Relaxed structures from a DFT study of Mg at the Σ9 (221)[1-10] symmetric tilt grain boundary in fcc Cu

They can include metastable forms and reference structures, such as a clean host or a free molecule. Learned potentials proposed many of the starting structures, and made any amorphous part.

A periodic cell (Cu159Mg), relaxed in r2SCAN with the first 24 atoms held:
160
Lattice="5.0567 7.5851 0 -5.0567 7.5851 0 0 0 24.3459" pbc="T T T"
Cu 0 0.867 0.545
Cu -2.528 8.452 0.545
Cu 0 8.452 0.545
Cu 2.528 8.452 0.545
Cu -1.264 2.915 1.049
Cu 1.264 2.915 1.049
Cu -1.264 10.5 1.049
Cu 1.264 10.5 1.049
Cu -2.529 5.087 1.557
Cu 0 5.087 1.557
Cu 2.529 5.087 1.557
Cu 0 12.672 1.557
Cu -3.793 8.88 22.789
Cu -1.264 8.88 22.789
Cu 1.264 8.88 22.789
Cu 3.793 8.88 22.789
Cu -2.529 6.708 23.297
Cu 0 6.707 23.297
Cu 2.529 6.708 23.297
Cu 0 14.293 23.297
Cu -1.264 4.66 23.801
Cu 1.264 4.66 23.801
Cu -1.264 12.245 23.801
Cu 1.264 12.245 23.801
Cu -3.789 7.142 2.215
Cu -1.261 7.139 2.203
Cu 1.269 7.142 2.215
Cu 3.796 7.142 2.216
Cu 0.007 1.673 2.861
Cu -2.521 9.258 2.855
Cu 0.009 9.258 2.854
Cu 2.537 9.258 2.861
Cu -1.256 3.806 3.384
Cu 1.272 3.809 3.381
Cu -1.256 11.396 3.38
Cu 1.273 11.394 3.381
Cu -2.516 5.902 3.978
Cu 0.009 5.902 3.978
Cu 2.539 5.904 3.986
Cu 0.01 13.489 3.986
Cu -3.779 7.993 4.623
Cu -1.25 7.984 4.597
Cu 1.278 7.993 4.623
Cu 3.807 7.992 4.625
Cu 0.017 2.533 5.194
Cu -2.514 10.12 5.179
Cu 0.017 10.12 5.178
Cu 2.543 10.118 5.194
Cu -1.247 4.643 5.765
Cu 1.274 4.651 5.755
Cu -1.247 12.233 5.763
Cu 1.289 12.237 5.755
Cu -2.51 6.726 6.389
Cu 0.022 6.726 6.389
Cu 2.55 6.731 6.404
Cu 0.019 14.316 6.404
Cu -1.241 8.819 6.934
Cu -3.764 8.841 6.993
Cu 1.28 8.841 6.993
Cu 3.814 8.839 6.986
Cu 0.017 3.389 7.549
Cu -2.527 10.983 7.518
Cu 0.047 10.984 7.517
Cu 2.559 10.974 7.548
Cu -1.237 5.478 8.173
Cu 1.296 5.465 8.176
Cu -1.237 13.041 8.19
Cu 1.286 13.051 8.175
Cu -2.529 7.533 8.787
Cu 0.059 7.533 8.786
Cu -5.038 7.56 8.794
Cu 2.567 7.559 8.794
Cu -1.234 2.123 9.317
Cu 1.245 2.121 9.324
Mg -1.234 9.692 9.335
Cu 1.344 9.704 9.324
Cu -2.487 4.26 9.959
Cu 0.025 4.26 9.959
Cu 2.541 4.282 9.986
Cu 0.053 11.866 9.985
Cu -3.752 6.317 10.623
Cu -1.23 6.336 10.606
Cu 1.292 6.318 10.623
Cu 3.827 6.304 10.629
Cu 0.029 0.879 11.146
Cu 2.579 8.464 11.145
Cu -2.517 8.462 11.233
Cu 0.067 8.462 11.229
Cu -1.226 2.933 11.626
Cu 1.302 2.936 11.626
Cu 1.303 10.521 11.626
Cu -1.226 10.55 11.689
Cu -2.494 6.651 12.734
Cu 0.016 6.653 12.733
Cu 2.546 6.7 12.725
Cu 0.033 14.285 12.725
Cu -1.239 4.624 13.263
Cu 1.297 4.644 13.251
Cu 1.281 12.228 13.251
Cu -1.24 12.265 13.276
Cu 0.031 2.466 13.73
Cu -2.503 10.064 13.748
Cu 0.033 10.063 13.749
Cu 2.557 10.051 13.73
Cu -3.76 8.003 14.392
Cu -1.239 8.005 14.386
Cu 1.282 8.003 14.393
Cu 3.817 8.004 14.397
Cu -2.504 5.888 15.054
Cu 0.02 5.888 15.054
Cu 2.546 5.9 15.054
Cu 0.027 13.485 15.054
Cu -1.242 3.746 15.577
Cu 1.285 3.754 15.573
Cu -1.242 11.343 15.578
Cu 1.287 11.339 15.573
Cu 0.023 1.66 16.167
Cu -2.506 9.248 16.169
Cu 0.019 9.248 16.17
Cu 2.547 9.245 16.167
Cu -3.773 7.163 16.805
Cu -1.247 7.163 16.803
Cu 1.279 7.162 16.806
Cu 3.81 7.162 16.806
Cu -2.511 5.033 17.378
Cu 0.016 5.033 17.377
Cu 2.544 5.035 17.377
Cu 0.017 12.62 17.377
Cu -1.249 2.922 17.955
Cu 1.28 2.925 17.954
Cu -1.249 10.511 17.955
Cu 1.28 10.51 17.954
Cu 0.013 0.84 18.58
Cu -2.515 8.426 18.581
Cu 0.012 8.426 18.581
Cu 2.541 8.425 18.58
Cu -3.78 6.319 19.162
Cu -1.252 6.319 19.162
Cu 1.275 6.319 19.163
Cu 3.804 6.319 19.163
Cu -2.518 4.191 19.732
Cu 0.011 4.191 19.732
Cu 2.539 4.192 19.732
Cu 0.011 11.777 19.732
Cu -1.257 2.102 20.362
Cu 1.271 2.102 20.362
Cu -1.257 9.688 20.362
Cu 1.272 9.687 20.362
Cu 0.007 0.011 20.965
Cu -2.522 7.597 20.965
Cu 0.006 7.597 20.966
Cu 2.535 7.597 20.965
Cu -1.259 5.462 21.489
Cu 1.269 5.463 21.489
Cu -1.259 13.047 21.49
Cu 1.27 13.048 21.489
Cu 0.002 3.346 22.133
Cu -2.526 10.931 22.133
Cu 0.003 10.931 22.133
Cu 2.531 10.931 22.133

A slab (Cu159Mg), relaxed in r2SCAN with the first 24 atoms held:
160
Lattice="5.0567 7.5851 0 -5.0567 7.5851 0 0 0 36.21" pbc="T T F"
Cu -3.795 8.882 16.549
Cu -1.267 8.882 16.549
Cu 1.262 8.882 16.549
Cu 3.79 8.882 16.549
Cu -2.531 6.708 17.066
Cu -0.002 6.707 17.066
Cu 2.526 6.708 17.066
Cu -0.002 14.293 17.066
Cu -1.267 4.665 17.564
Cu 1.262 4.665 17.564
Cu -1.267 12.25 17.564
Cu 1.262 12.25 17.564
Cu -0.002 0.872 18.65
Cu -2.531 8.457 18.65
Cu -0.002 8.457 18.65
Cu 2.526 8.457 18.65
Cu -1.267 2.915 19.148
Cu 1.262 2.915 19.148
Cu -1.267 10.5 19.148
Cu 1.262 10.5 19.148
Cu -2.531 5.089 19.665
Cu -0.002 5.089 19.665
Cu 2.526 5.089 19.665
Cu -0.002 12.674 19.665
Cu -2.525 6.701 6.483
Cu 0.004 6.701 6.482
Cu 2.532 6.701 6.482
Cu 0.004 14.286 6.483
Cu -1.261 4.629 6.993
Cu 1.268 4.63 6.993
Cu -1.261 12.214 6.993
Cu 1.268 12.214 6.993
Cu 0.003 2.543 7.546
Cu -2.525 10.129 7.546
Cu 0.004 10.129 7.546
Cu 2.532 10.129 7.546
Cu -3.789 8.055 8.109
Cu -1.26 8.055 8.109
Cu 1.268 8.055 8.109
Cu 3.796 8.055 8.109
Cu -2.525 5.918 8.776
Cu 0.004 5.918 8.776
Cu 2.532 5.918 8.776
Cu 0.004 13.503 8.776
Cu -1.261 3.784 9.339
Cu 1.268 3.784 9.339
Cu -1.261 11.368 9.339
Cu 1.267 11.369 9.339
Cu 0.004 1.676 9.928
Cu -2.525 9.261 9.928
Cu 0.004 9.26 9.928
Cu 2.532 9.261 9.928
Cu -3.79 7.174 10.538
Cu -1.262 7.174 10.538
Cu 1.267 7.174 10.537
Cu 3.795 7.174 10.538
Cu -2.527 5.054 11.122
Cu 0.002 5.054 11.122
Cu 2.53 5.054 11.122
Cu 0.001 12.639 11.122
Cu -1.263 2.94 11.711
Cu 1.265 2.94 11.711
Cu -1.263 10.525 11.712
Cu 1.265 10.525 11.711
Cu 0.001 0.848 12.331
Cu -2.528 8.433 12.331
Cu 0.001 8.433 12.331
Cu 2.529 8.433 12.331
Cu -3.791 6.329 12.912
Cu -1.262 6.329 12.911
Cu 1.266 6.33 12.912
Cu 3.794 6.329 12.912
Cu -2.528 4.203 13.487
Cu 0.001 4.203 13.486
Cu 2.529 4.203 13.487
Cu 0.001 11.788 13.487
Cu -1.263 2.109 14.117
Cu 1.265 2.109 14.117
Cu -1.264 9.694 14.118
Cu 1.265 9.694 14.117
Cu 0 0.017 14.722
Cu -2.529 7.602 14.721
Cu 0 7.602 14.722
Cu 2.528 7.603 14.722
Cu -1.265 5.471 15.247
Cu 1.264 5.471 15.247
Cu -1.265 13.056 15.247
Cu 1.263 13.056 15.247
Cu -0.001 3.353 15.89
Cu -2.529 10.938 15.89
Cu -0.001 10.938 15.89
Cu 2.528 10.938 15.889
Cu -3.795 7.144 20.323
Cu -1.266 7.144 20.322
Cu 1.263 7.144 20.323
Cu 3.791 7.145 20.324
Cu -0.003 1.678 20.966
Cu -2.531 9.263 20.968
Cu -0.002 9.263 20.968
Cu 2.527 9.264 20.966
Cu -1.267 3.81 21.492
Cu 1.262 3.809 21.493
Cu -1.267 11.393 21.493
Cu 1.261 11.394 21.493
Cu -2.531 5.901 22.096
Cu -0.002 5.901 22.097
Cu 2.527 5.899 22.097
Cu -0.003 13.485 22.097
Cu -3.797 7.995 22.723
Cu -1.266 7.996 22.723
Cu 1.264 7.995 22.723
Cu 3.79 7.995 22.727
Cu -0.003 2.537 23.301
Cu -2.531 10.12 23.306
Cu -0.002 10.121 23.306
Cu 2.527 10.122 23.302
Cu -1.267 4.642 23.882
Cu 1.261 4.639 23.883
Cu -1.267 12.22 23.884
Cu 1.261 12.224 23.884
Cu -2.532 6.738 24.499
Cu -0.003 6.737 24.499
Cu 2.527 6.73 24.501
Cu -0.005 14.315 24.501
Cu -3.799 8.842 25.086
Cu -1.268 8.846 25.095
Cu 1.263 8.842 25.085
Cu 3.789 8.844 25.093
Cu -0.005 3.381 25.674
Cu -2.531 10.961 25.682
Cu -0.002 10.961 25.682
Cu 2.528 10.967 25.674
Cu -1.266 5.48 26.276
Cu 1.257 5.472 26.277
Cu -1.266 13.044 26.283
Cu 1.268 13.058 26.278
Cu -2.531 7.583 26.881
Cu -0.002 7.582 26.881
Cu 2.529 7.565 26.877
Cu -0.005 15.15 26.878
Cu -1.266 2.117 27.437
Cu 1.258 2.114 27.424
Cu 1.267 9.698 27.424
Cu -1.266 9.723 27.476
Cu 2.506 4.249 28.095
Cu -2.516 4.27 28.09
Cu -0.017 4.27 28.09
Cu 0.018 11.834 28.094
Cu -3.794 6.324 28.672
Cu 1.262 6.324 28.672
Cu 3.79 6.294 28.678
Cu -1.266 6.353 28.669
Cu -0.013 0.806 29.221
Cu -2.541 8.434 29.226
Cu 0.009 8.434 29.225
Cu 2.538 8.392 29.221
Cu -1.266 2.895 29.728
Cu 1.186 2.892 29.707
Cu 1.338 10.477 29.707
Mg -1.266 10.686 30.099

A slab (Cu159Mg), relaxed in r2SCAN with the first 24 atoms held:
160
Lattice="5.0567 7.5851 0 -5.0567 7.5851 0 0 0 36.21" pbc="T T F"
Cu -3.795 8.882 16.549
Cu -1.267 8.882 16.549
Cu 1.262 8.882 16.549
Cu 3.79 8.882 16.549
Cu -2.531 6.708 17.066
Cu -0.002 6.707 17.066
Cu 2.526 6.708 17.066
Cu -0.002 14.293 17.066
Cu -1.267 4.665 17.564
Cu 1.262 4.665 17.564
Cu -1.267 12.25 17.564
Cu 1.262 12.25 17.564
Cu -0.002 0.872 18.65
Cu -2.531 8.457 18.65
Cu -0.002 8.457 18.65
Cu 2.526 8.457 18.65
Cu -1.267 2.915 19.148
Cu 1.262 2.915 19.148
Cu -1.267 10.5 19.148
Cu 1.262 10.5 19.148
Cu -2.531 5.089 19.665
Cu -0.002 5.089 19.665
Cu 2.526 5.089 19.665
Cu -0.002 12.674 19.665
Cu -2.523 6.701 6.481
Cu 0.005 6.701 6.481
Cu 2.533 6.701 6.481
Cu 0.005 14.286 6.481
Cu -1.259 4.629 6.991
Cu 1.269 4.629 6.991
Cu -1.259 12.214 6.991
Cu 1.269 12.214 6.992
Cu 0.005 2.543 7.544
Cu -2.523 10.128 7.544
Cu 0.005 10.128 7.544
Cu 2.533 10.129 7.544
Cu -3.788 8.055 8.108
Cu -1.259 8.055 8.107
Cu 1.269 8.055 8.107
Cu 3.797 8.055 8.108
Cu -2.523 5.918 8.775
Cu 0.005 5.918 8.775
Cu 2.533 5.918 8.775
Cu 0.005 13.503 8.775
Cu -1.26 3.783 9.338
Cu 1.269 3.783 9.338
Cu -1.26 11.369 9.338
Cu 1.269 11.369 9.338
Cu 0.005 1.675 9.927
Cu -2.523 9.261 9.927
Cu 0.005 9.261 9.928
Cu 2.533 9.261 9.927
Cu -3.789 7.174 10.537
Cu -1.26 7.174 10.537
Cu 1.268 7.174 10.537
Cu 3.796 7.174 10.537
Cu -2.526 5.054 11.121
Cu 0.003 5.054 11.121
Cu 2.531 5.054 11.121
Cu 0.003 12.64 11.121
Cu -1.262 2.94 11.71
Cu 1.266 2.94 11.711
Cu -1.262 10.525 11.711
Cu 1.266 10.525 11.711
Cu 0.002 0.847 12.33
Cu -2.526 8.432 12.33
Cu 0.002 8.432 12.33
Cu 2.53 8.432 12.33
Cu -3.79 6.329 12.911
Cu -1.262 6.329 12.911
Cu 1.266 6.329 12.911
Cu 3.795 6.33 12.911
Cu -2.527 4.203 13.486
Cu 0.001 4.203 13.486
Cu 2.53 4.203 13.486
Cu 0.001 11.788 13.486
Cu -1.263 2.108 14.117
Cu 1.265 2.108 14.117
Cu -1.263 9.694 14.117
Cu 1.265 9.693 14.117
Cu 0 0.017 14.721
Cu -2.528 7.602 14.721
Cu 0 7.602 14.721
Cu 2.528 7.602 14.721
Cu -1.265 5.471 15.246
Cu 1.264 5.471 15.246
Cu -1.265 13.056 15.247
Cu 1.264 13.056 15.246
Cu -0.001 3.353 15.89
Cu -2.529 10.938 15.889
Cu 0 10.938 15.889
Cu 2.528 10.938 15.889
Cu -3.794 7.145 20.324
Cu -1.265 7.145 20.321
Cu 1.263 7.145 20.324
Cu 3.792 7.146 20.327
Cu -0.002 1.678 20.97
Cu -2.531 9.264 20.967
Cu 0 9.264 20.967
Cu 2.528 9.263 20.97
Cu -1.266 3.809 21.495
Cu 1.261 3.81 21.493
Cu -1.266 11.397 21.492
Cu 1.264 11.396 21.493
Cu -2.529 5.902 22.095
Cu -0.001 5.902 22.095
Cu 2.528 5.904 22.099
Cu -0.001 13.489 22.099
Cu -3.795 7.996 22.73
Cu -1.265 7.997 22.72
Cu 1.265 7.996 22.73
Cu 3.792 7.996 22.738
Cu -0.002 2.537 23.308
Cu -2.53 10.124 23.3
Cu 0.001 10.125 23.3
Cu 2.53 10.122 23.308
Cu -1.265 4.643 23.885
Cu 1.262 4.643 23.881
Cu -1.265 12.229 23.882
Cu 1.264 12.229 23.881
Cu -2.529 6.736 24.497
Cu -0.001 6.736 24.497
Cu 2.53 6.733 24.514
Cu -0.003 14.318 24.514
Cu -3.798 8.846 25.093
Cu -1.265 8.849 25.078
Cu 1.268 8.846 25.093
Cu 3.791 8.841 25.111
Cu -0.001 3.386 25.677
Cu -2.53 10.969 25.669
Cu 0.001 10.97 25.669
Cu 2.53 10.971 25.677
Cu -1.263 5.48 26.284
Cu 1.264 5.477 26.281
Cu -1.263 13.056 26.308
Cu 1.267 13.062 26.28
Cu -2.528 7.588 26.867
Cu 0.002 7.588 26.867
Cu 2.543 7.557 26.911
Cu -0.013 15.142 26.911
Cu -1.263 2.122 27.443
Cu 1.256 2.119 27.433
Cu -1.263 9.709 27.421
Cu 1.274 9.704 27.432
Cu 2.501 4.246 28.067
Cu -2.516 4.266 28.101
Cu -0.01 4.266 28.101
Cu 0.03 11.831 28.067
Cu -3.751 6.351 28.662
Cu -1.263 6.355 28.668
Cu 1.226 6.35 28.662
Cu 0.02 0.876 29.233
Cu -2.521 8.452 29.221
Cu -0.005 8.451 29.221
Cu 2.51 8.461 29.232
Mg 3.794 6.131 29.329
Cu -1.263 2.923 29.741
Cu 1.274 2.95 29.737
Cu 1.257 10.535 29.737
Cu -1.263 10.551 29.709

A slab (Cu160Mg), relaxed in r2SCAN with the first 24 atoms held:
161
Lattice="5.0567 7.5851 0 -5.0567 7.5851 0 0 0 36.21" pbc="T T F"
Cu -3.795 8.882 16.549
Cu -1.267 8.882 16.549
Cu 1.262 8.882 16.549
Cu 3.79 8.882 16.549
Cu -2.531 6.708 17.066
Cu -0.002 6.707 17.066
Cu 2.526 6.708 17.066
Cu -0.002 14.293 17.066
Cu -1.267 4.665 17.564
Cu 1.262 4.665 17.564
Cu -1.267 12.25 17.564
Cu 1.262 12.25 17.564
Cu -0.002 0.872 18.65
Cu -2.531 8.457 18.65
Cu -0.002 8.457 18.65
Cu 2.526 8.457 18.65
Cu -1.267 2.915 19.148
Cu 1.262 2.915 19.148
Cu -1.267 10.5 19.148
Cu 1.262 10.5 19.148
Cu -2.531 5.089 19.665
Cu -0.002 5.089 19.665
Cu 2.526 5.089 19.665
Cu -0.002 12.674 19.665
Mg -3.791 8.957 5.688
Cu -2.54 6.681 6.445
Cu 0.017 14.266 6.445
Cu 0 6.679 6.461
Cu 2.535 6.679 6.46
Cu 1.267 4.591 6.938
Cu -1.268 4.622 6.981
Cu -1.255 12.206 6.98
Cu 1.267 12.195 6.989
Cu 0.004 10.123 7.544
Cu 2.53 10.124 7.544
Cu -0.012 2.576 7.589
Cu -2.511 10.16 7.588
Cu -3.79 8.032 8.142
Cu -1.263 8.046 8.084
Cu 1.267 8.039 8.091
Cu 3.797 8.046 8.083
Cu -2.524 5.905 8.774
Cu 0.005 5.906 8.757
Cu 2.529 5.906 8.757
Cu 0 13.489 8.773
Cu 1.267 11.366 9.339
Cu -1.27 3.792 9.356
Cu 1.266 3.802 9.367
Cu -1.254 11.377 9.355
Cu 0.002 1.678 9.936
Cu -2.525 9.263 9.936
Cu 0.002 9.254 9.916
Cu 2.532 9.254 9.915
Cu -3.791 7.167 10.536
Cu -1.26 7.169 10.527
Cu 1.266 7.168 10.526
Cu 3.792 7.169 10.526
Cu -2.531 5.055 11.132
Cu -0.003 5.062 11.127
Cu 2.533 5.062 11.127
Cu 0.004 12.64 11.132
Cu -1.265 2.939 11.714
Cu 1.265 2.943 11.723
Cu -1.262 10.524 11.714
Cu 1.265 10.522 11.705
Cu 0 0.845 12.326
Cu -2.528 8.43 12.326
Cu 0.001 8.43 12.322
Cu 2.528 8.43 12.321
Cu -3.792 6.331 12.916
Cu -1.263 6.332 12.914
Cu 1.265 6.332 12.912
Cu 3.794 6.331 12.914
Cu -2.529 4.201 13.489
Cu -0.001 4.206 13.488
Cu 2.53 4.206 13.488
Cu 0.001 11.787 13.489
Cu -1.265 2.107 14.115
Cu 1.264 2.108 14.117
Cu -1.264 9.693 14.115
Cu 1.264 9.693 14.113
Cu -0.001 0.019 14.72
Cu -2.53 7.604 14.721
Cu -0.001 7.604 14.72
Cu 2.527 7.604 14.72
Cu -1.265 5.471 15.249
Cu 1.263 5.472 15.247
Cu -1.265 13.056 15.248
Cu 1.263 13.055 15.248
Cu -0.001 3.353 15.889
Cu -2.529 10.938 15.889
Cu -0.001 10.936 15.89
Cu 2.527 10.937 15.89
Cu -3.794 7.145 20.325
Cu -1.265 7.145 20.324
Cu 1.263 7.145 20.324
Cu 3.792 7.145 20.324
Cu -0.001 1.678 20.967
Cu -2.53 9.263 20.967
Cu -0.001 9.263 20.967
Cu 2.527 9.263 20.967
Cu -1.265 3.81 21.492
Cu 1.263 3.81 21.492
Cu -1.265 11.395 21.492
Cu 1.263 11.395 21.492
Cu -2.529 5.902 22.097
Cu 0 5.902 22.097
Cu 2.528 5.902 22.097
Cu 0 13.487 22.097
Cu -3.793 7.996 22.728
Cu -1.264 7.996 22.727
Cu 1.264 7.996 22.727
Cu 3.792 7.996 22.727
Cu 0 2.538 23.302
Cu -2.528 10.123 23.302
Cu 0.001 10.122 23.302
Cu 2.529 10.123 23.302
Cu -1.265 4.641 23.883
Cu 1.264 4.641 23.883
Cu -1.264 12.226 23.883
Cu 1.264 12.226 23.883
Cu -2.529 6.734 24.502
Cu -0.001 6.734 24.503
Cu 2.528 6.734 24.503
Cu 0 14.319 24.503
Cu -3.793 8.848 25.092
Cu -1.264 8.848 25.092
Cu 1.264 8.848 25.093
Cu 3.792 8.848 25.092
Cu 0.001 3.383 25.676
Cu -2.527 10.968 25.676
Cu 0.001 10.968 25.676
Cu 2.529 10.968 25.676
Cu -1.263 5.469 26.286
Cu 1.266 5.469 26.285
Cu -1.262 13.054 26.286
Cu 1.266 13.054 26.285
Cu -2.528 7.577 26.875
Cu 0.001 7.577 26.875
Cu 2.53 7.577 26.875
Cu 0.001 15.162 26.875
Cu -1.262 2.126 27.438
Cu 1.266 2.127 27.438
Cu -1.262 9.711 27.438
Cu 1.266 9.711 27.439
Cu -2.527 4.263 28.105
Cu 0.002 4.263 28.105
Cu 2.53 4.263 28.105
Cu 0.002 11.849 28.105
Cu -3.791 6.337 28.668
Cu -1.263 6.337 28.668
Cu 1.266 6.337 28.668
Cu 3.794 6.337 28.669
Cu 0.002 0.838 29.222
Cu -2.527 8.423 29.221
Cu 0.001 8.423 29.221
Cu 2.53 8.423 29.221
Cu -1.263 2.909 29.732
Cu 1.265 2.909 29.732
Cu -1.263 10.495 29.731
Cu 1.266 10.495 29.732

A slab (Cu159Mg), relaxed in r2SCAN with the first 24 atoms held:
160
Lattice="5.0567 7.5851 0 -5.0567 7.5851 0 0 0 36.21" pbc="T T F"
Cu -3.795 8.882 16.549
Cu -1.267 8.882 16.549
Cu 1.262 8.882 16.549
Cu 3.79 8.882 16.549
Cu -2.531 6.708 17.066
Cu -0.002 6.707 17.066
Cu 2.526 6.708 17.066
Cu -0.002 14.293 17.066
Cu -1.267 4.665 17.564
Cu 1.262 4.665 17.564
Cu -1.267 12.25 17.564
Cu 1.262 12.25 17.564
Cu -0.002 0.872 18.65
Cu -2.531 8.457 18.65
Cu -0.002 8.457 18.65
Cu 2.526 8.457 18.65
Cu -1.267 2.915 19.148
Cu 1.262 2.915 19.148
Cu -1.267 10.5 19.148
Cu 1.262 10.5 19.148
Cu -2.531 5.089 19.665
Cu -0.002 5.089 19.665
Cu 2.526 5.089 19.665
Cu -0.002 12.674 19.665
Cu -2.525 6.7 6.482
Cu 0.004 6.7 6.482
Cu 2.532 6.7 6.482
Cu 0.004 14.285 6.482
Cu -1.261 4.629 6.992
Cu 1.268 4.628 6.993
Cu -1.26 12.214 6.993
Cu 1.268 12.214 6.993
Cu 0.003 2.543 7.545
Cu -2.525 10.128 7.545
Cu 0.004 10.128 7.545
Cu 2.532 10.128 7.545
Cu -3.789 8.054 8.109
Cu -1.26 8.054 8.109
Cu 1.268 8.054 8.108
Cu 3.796 8.055 8.108
Cu -2.525 5.917 8.776
Cu 0.003 5.917 8.776
Cu 2.532 5.917 8.776
Cu 0.004 13.502 8.776
Cu -1.261 3.783 9.339
Cu 1.267 3.783 9.339
Cu -1.261 11.368 9.339
Cu 1.267 11.368 9.339
Cu 0.004 1.675 9.928
Cu -2.525 9.26 9.928
Cu 0.003 9.26 9.928
Cu 2.532 9.26 9.928
Cu -3.79 7.174 10.538
Cu -1.261 7.174 10.537
Cu 1.267 7.174 10.537
Cu 3.795 7.174 10.538
Cu -2.527 5.054 11.122
Cu 0.001 5.054 11.122
Cu 2.53 5.054 11.122
Cu 0.001 12.639 11.122
Cu -1.263 2.939 11.711
Cu 1.265 2.94 11.711
Cu -1.263 10.525 11.711
Cu 1.265 10.525 11.711
Cu 0.001 0.847 12.331
Cu -2.527 8.432 12.331
Cu 0.001 8.432 12.331
Cu 2.529 8.432 12.33
Cu -3.791 6.329 12.912
Cu -1.263 6.329 12.912
Cu 1.265 6.329 12.911
Cu 3.794 6.329 12.912
Cu -2.528 4.202 13.486
Cu 0 4.202 13.486
Cu 2.529 4.203 13.487
Cu 0 11.788 13.486
Cu -1.264 2.108 14.117
Cu 1.264 2.108 14.117
Cu -1.264 9.693 14.118
Cu 1.264 9.694 14.117
Cu -0.001 0.017 14.722
Cu -2.529 7.602 14.722
Cu 0 7.602 14.722
Cu 2.528 7.602 14.721
Cu -1.265 5.47 15.247
Cu 1.263 5.471 15.246
Cu -1.265 13.056 15.247
Cu 1.263 13.055 15.247
Cu -0.001 3.353 15.89
Cu -2.529 10.938 15.89
Cu -0.001 10.938 15.89
Cu 2.528 10.938 15.89
Cu -3.794 7.145 20.324
Cu -1.265 7.145 20.324
Cu 1.263 7.144 20.322
Cu 3.791 7.144 20.322
Cu -0.001 1.679 20.967
Cu -2.53 9.264 20.969
Cu -0.002 9.263 20.967
Cu 2.527 9.263 20.965
Cu -1.265 3.811 21.491
Cu 1.263 3.809 21.495
Cu -1.266 11.394 21.495
Cu 1.262 11.396 21.491
Cu -2.529 5.904 22.097
Cu 0.001 5.902 22.096
Cu 2.528 5.901 22.097
Cu -0.002 13.487 22.096
Cu -3.793 7.997 22.73
Cu -1.265 7.997 22.73
Cu 1.264 7.996 22.723
Cu 3.791 7.996 22.723
Cu 0.001 2.536 23.304
Cu -2.529 10.119 23.311
Cu -0.001 10.121 23.304
Cu 2.528 10.123 23.298
Cu -1.264 4.643 23.878
Cu 1.265 4.639 23.885
Cu -1.267 12.224 23.885
Cu 1.262 12.228 23.878
Cu -2.529 6.739 24.506
Cu 0 6.736 24.499
Cu 2.528 6.734 24.499
Cu -0.002 14.321 24.499
Cu -3.792 8.844 25.105
Cu -1.267 8.844 25.105
Cu 1.265 8.846 25.087
Cu 3.791 8.846 25.087
Cu 0.003 3.379 25.672
Cu -2.528 10.962 25.688
Cu -0.002 10.964 25.672
Cu 2.529 10.969 25.665
Cu -1.265 5.473 26.272
Cu 1.265 5.473 26.28
Cu -1.262 13.058 26.28
Cu 1.268 13.057 26.272
Cu -5.054 7.579 26.878
Cu -2.527 7.582 26.92
Cu -0.001 7.579 26.877
Cu 2.53 7.578 26.876
Cu -1.266 2.128 27.425
Cu 1.268 9.713 27.425
Cu 1.274 2.113 27.465
Cu -1.27 9.699 27.464
Cu 0.004 4.25 28.073
Cu -2.527 4.261 28.088
Cu 2.53 4.257 28.095
Cu -0.001 11.835 28.073
Cu -3.818 6.303 28.652
Cu -1.235 6.303 28.652
Cu 1.272 6.327 28.671
Cu 3.789 6.327 28.671
Cu -0.04 0.847 29.216
Cu 0.043 8.432 29.215
Cu 2.53 8.426 29.22
Cu -1.269 2.923 29.723
Cu 1.244 2.977 29.747
Cu 1.272 10.508 29.723
Cu -1.241 10.561 29.747
Mg -2.527 8.292 29.775
